Relaxed structures: Fm-3m BaO(100) on P3m1 CuScS2(11-20)

5 cells of BaO(100) on 2 of CuScS2(11-20), with [01-3] along [1-101]; the film is strained by +4.6% and −3.0% in the plane and −0.3% along its normal. The learned potential PET-MAD placed the film on the substrate, for up to three pairs of terminations. DFT then relaxed up to 6 Å on each side of the interface, with the rest of the substrate held and the rest of the film rigid, and the same atoms of each slab alone.

The interface (35 Ba, 24 Cu, 35 O, 48 S and 24 Sc atoms), relaxed in r2SCAN+rVV10:
166
Lattice="5.9824 6.4514 0 -5.9824 6.4514 0 0 0 53.76" pbc="T T F"
S 2.244 3.056 6.862
S -1.03 5.465 6.936
S 4.952 5.466 6.936
S 2.244 9.508 6.862
Sc -2.444 7.496 7.311
Sc 3.538 7.496 7.311
Cu 0.232 3.691 7.523
Cu 0.232 10.143 7.523
Sc -2.484 4.257 8.691
Sc 3.498 4.257 8.691
Cu -0.111 6.39 8.809
Cu 5.872 6.39 8.809
S -0.861 2.169 8.858
S -3.842 6.4 8.948
S 2.14 6.4 8.948
S -0.861 8.62 8.858
Cu -0.035 3.249 10.748
S 2.211 3.226 10.715
S -0.929 5.377 10.739
Cu -0.035 9.701 10.748
S 2.211 9.678 10.715
S -0.929 11.828 10.739
Sc -2.447 7.525 10.791
Sc 3.535 7.525 10.791
S -0.899 2.151 12.588
Sc -2.453 4.301 12.588
Sc 3.53 4.301 12.588
S -3.802 6.451 12.588
Cu -0.07 6.451 12.588
S 2.18 6.451 12.588
Cu 5.912 6.451 12.588
S -0.899 8.602 12.588
Cu -0.07 3.226 14.451
S 2.18 3.226 14.451
S -0.899 5.376 14.451
Sc -2.453 7.527 14.451
Sc 3.53 7.527 14.451
Cu -0.07 9.677 14.451
S 2.18 9.677 14.451
S -0.899 11.828 14.451
S -0.899 2.151 16.313
Sc -2.453 4.301 16.313
Sc 3.53 4.301 16.313
S -3.802 6.451 16.313
Cu -0.07 6.451 16.313
S 2.18 6.451 16.313
Cu 5.912 6.451 16.313
S -0.899 8.602 16.313
Cu -0.07 3.226 18.176
S 2.18 3.226 18.176
S -0.899 5.376 18.176
Sc -2.453 7.527 18.176
Sc 3.53 7.527 18.176
Cu -0.07 9.677 18.176
S 2.18 9.677 18.176
S -0.899 11.828 18.176
S -0.899 2.151 20.038
Sc -2.453 4.301 20.038
Sc 3.53 4.301 20.038
S -3.802 6.451 20.038
Cu -0.07 6.451 20.038
S 2.18 6.451 20.038
Cu 5.912 6.451 20.038
S -0.899 8.602 20.038
Cu -0.07 3.226 21.9
S 2.18 3.226 21.9
S -0.899 5.376 21.9
Sc -2.453 7.527 21.9
Sc 3.53 7.527 21.9
Cu -0.07 9.677 21.9
S 2.18 9.677 21.9
S -0.899 11.828 21.9
Sc -2.442 4.3 23.723
Cu 5.943 6.491 23.732
S -0.906 8.59 23.717
S -0.914 2.154 23.757
Sc 3.526 4.295 23.757
S -3.781 6.445 23.75
Cu -0.059 6.435 23.798
S 2.195 6.447 23.785
Cu -0.073 9.69 25.543
S -0.953 5.288 25.608
Sc -2.409 7.535 25.644
S 2.15 9.63 25.588
S -0.828 11.852 25.628
Cu -0.005 3.129 25.673
S 2.251 3.24 25.694
Sc 3.533 7.507 25.722
Cu 0.263 0.676 26.586
Cu 0.332 6.651 26.751
Sc -2.675 4.367 27.426
S -0.767 8.489 27.364
S -1.032 2.266 27.544
Sc 3.868 4.207 27.478
S -3.794 6.63 27.541
S 2.314 6.253 27.581
O -3.154 4.133 29.247
O -1.731 10.618 29.368
Ba 1.494 8.445 29.679
Ba 5.788 6.618 29.946
Ba -2.342 7.841 30.07
Ba -0.984 3.753 30.512
O 1.253 2.307 30.649
Ba 2.208 5.09 30.576
O -0.188 6.335 30.619
O 3.576 7.448 30.703
O -1.256 3.764 33.138
Ba 1.224 2.366 33.194
Ba -3.589 5.032 33.185
O 2.418 4.998 33.184
Ba -0.021 6.498 33.163
O -2.374 7.675 33.159
Ba 3.594 7.668 33.193
O 1.189 9.051 33.235
Ba -1.174 10.26 33.208
O 0.027 12.661 33.164
O 1.198 2.48 35.911
Ba -1.195 3.77 35.911
O -3.588 5.06 35.911
Ba 2.394 5.06 35.911
O 0.001 6.351 35.911
Ba -2.392 7.641 35.911
O 3.591 7.641 35.911
Ba 1.198 8.931 35.911
O -1.195 10.221 35.911
Ba 0.002 12.802 35.911
Ba 1.198 2.48 38.66
O -1.195 3.77 38.66
Ba -3.588 5.06 38.66
O 2.394 5.06 38.66
Ba 0.001 6.351 38.66
O -2.392 7.641 38.66
Ba 3.591 7.641 38.66
O 1.198 8.931 38.66
Ba -1.195 10.221 38.66
O 0.002 12.802 38.66
O 1.198 2.48 41.409
Ba -1.195 3.77 41.409
O -3.588 5.06 41.409
Ba 2.394 5.06 41.409
O 0.001 6.351 41.409
Ba -2.392 7.641 41.409
O 3.591 7.641 41.409
Ba 1.198 8.931 41.409
O -1.195 10.221 41.409
Ba 0.002 12.802 41.409
Ba 1.198 2.483 44.175
O -1.19 3.771 44.236
Ba -3.588 5.063 44.175
O 2.399 5.062 44.236
Ba 0.001 6.354 44.175
O -2.386 7.642 44.236
Ba 3.591 7.644 44.175
O 1.203 8.932 44.236
Ba -1.195 10.225 44.175
O 0.006 12.803 44.236
O 1.195 2.469 46.75
O -3.59 5.049 46.75
O -0.001 6.339 46.75
O 3.588 7.63 46.75
O -1.197 10.21 46.75
Ba -1.193 3.771 46.885
Ba 2.396 5.061 46.885
Ba -2.39 7.642 46.885
Ba 1.2 8.932 46.885
Ba 0.003 12.803 46.885

The strained slab of Fm-3m BaO(100) alone (35 Ba and 35 O atoms), relaxed in r2SCAN+rVV10:
70
Lattice="5.9824 6.4514 0 -5.9824 6.4514 0 0 0 30.24" pbc="T T F"
Ba -1.189 3.803 6.912
Ba 2.4 5.093 6.911
Ba -2.387 7.674 6.912
Ba 1.204 8.964 6.911
Ba 0.007 12.835 6.911
O 1.132 2.335 7.042
O -3.655 4.914 7.043
O -0.065 6.205 7.043
O 3.525 7.495 7.043
O -1.261 10.076 7.043
O -1.203 3.759 9.542
O 2.386 5.05 9.543
O -2.4 7.63 9.542
O 1.189 8.921 9.543
O -0.007 12.792 9.542
Ba 1.206 2.502 9.616
Ba -3.58 5.082 9.617
Ba 0.011 6.374 9.616
Ba 3.6 7.664 9.616
Ba -1.186 10.244 9.615
O 1.195 2.481 12.377
Ba -1.198 3.772 12.377
O -3.591 5.062 12.377
Ba 2.392 5.062 12.377
O -0.001 6.352 12.377
Ba -2.394 7.643 12.377
O 3.588 7.643 12.377
Ba 1.195 8.933 12.377
O -1.198 10.223 12.377
Ba -0.002 12.804 12.377
Ba 1.195 2.481 15.126
O -1.198 3.772 15.126
Ba -3.591 5.062 15.126
O 2.392 5.062 15.126
Ba -0.001 6.352 15.126
O -2.394 7.643 15.126
Ba 3.588 7.643 15.126
O 1.195 8.933 15.126
Ba -1.198 10.223 15.126
O -0.002 12.804 15.126
O 1.195 2.481 17.875
Ba -1.198 3.772 17.875
O -3.591 5.062 17.875
Ba 2.392 5.062 17.875
O -0.001 6.352 17.875
Ba -2.394 7.643 17.875
O 3.588 7.643 17.875
Ba 1.195 8.933 17.875
O -1.198 10.223 17.875
Ba -0.002 12.804 17.875
Ba 1.195 2.485 20.64
Ba -3.591 5.065 20.64
Ba -0.002 6.355 20.64
Ba 3.588 7.646 20.64
Ba -1.198 10.226 20.64
O -1.193 3.773 20.701
O 2.397 5.063 20.701
O -2.389 7.644 20.701
O 1.2 8.934 20.701
O 0.004 12.805 20.701
O 1.192 2.47 23.215
O -3.593 5.051 23.215
O -0.004 6.341 23.215
O 3.585 7.631 23.215
O -1.2 10.212 23.215
Ba -1.196 3.773 23.351
Ba 2.393 5.063 23.351
Ba -2.393 7.644 23.351
Ba 1.197 8.934 23.351
Ba 0 12.805 23.351
